Relaxed structures: PbFI on phosphorene

In the stack, the two sheets are strained by up to about 3% to share a cell.

The stack (F16I16P36Pb16), relaxed in r2SCAN+rVV10:
84
Lattice="8.1764 0 0 -0.0964 16.7998 0 0 0 25.8658" pbc="T T F"
P 0.265 0.329 7.008
P 2.46 0.604 7.016
P 5.7 2.197 6.99
P 7.899 2.465 6.979
P 2.966 4.064 7.019
P 5.161 4.335 7.015
P 0.23 5.937 6.991
P 2.428 6.202 7.003
P 5.67 7.794 7
P 7.866 8.072 7.009
P 2.932 9.666 7.017
P 5.128 9.931 6.995
P 0.202 11.533 6.976
P 2.398 11.803 7.016
P 5.635 13.394 7.014
P 7.833 13.671 6.982
P 2.902 15.266 7.007
P 5.098 15.529 7.006
P 2.987 1.264 9.096
P 5.191 1.537 9.071
P 0.236 3.128 9.055
P 2.435 3.403 9.096
P 5.689 4.998 9.092
P 7.886 5.266 9.065
P 2.946 6.861 9.083
P 5.149 7.14 9.08
P 0.209 8.739 9.089
P 2.41 9 9.097
P 5.66 10.589 9.068
P 7.851 10.881 9.051
P 2.915 12.467 9.1
P 5.118 12.729 9.097
P 0.176 14.32 9.06
P 2.374 14.605 9.084
P 5.623 16.199 9.082
P 7.821 16.465 9.086
I 0.3 2.259 12.721
I 4.382 2.28 12.721
I 0.279 6.479 12.71
I 4.358 6.461 12.725
I 0.257 10.664 12.727
I 4.33 10.673 12.711
I 0.228 14.878 12.73
I 4.311 14.865 12.704
Pb 2.356 0.171 14.335
Pb 6.441 0.17 14.339
Pb 2.329 4.37 14.336
Pb 6.421 4.371 14.339
Pb 2.305 8.571 14.338
Pb 6.397 8.57 14.337
Pb 2.289 12.771 14.338
Pb 6.365 12.77 14.338
F 0.309 0.17 15.819
F 4.4 0.17 15.818
F 2.34 2.27 15.791
F 6.427 2.27 15.787
F 0.284 4.369 15.817
F 4.375 4.369 15.816
F 2.316 6.475 15.79
F 6.404 6.475 15.787
F 0.262 8.57 15.818
F 4.352 8.57 15.818
F 2.292 10.67 15.791
F 6.379 10.67 15.787
F 0.236 12.769 15.817
F 4.326 12.769 15.815
F 2.269 14.875 15.79
F 6.356 14.875 15.787
Pb 0.299 2.268 17.268
Pb 4.387 2.27 17.268
Pb 0.275 6.47 17.268
Pb 4.363 6.47 17.268
Pb 0.251 10.671 17.268
Pb 4.339 10.666 17.269
Pb 0.227 14.869 17.267
Pb 4.314 14.871 17.27
I 2.353 0.169 18.892
I 6.441 0.169 18.892
I 2.33 4.37 18.891
I 6.418 4.37 18.891
I 2.305 8.569 18.892
I 6.393 8.569 18.892
I 2.282 12.77 18.891
I 6.369 12.77 18.891
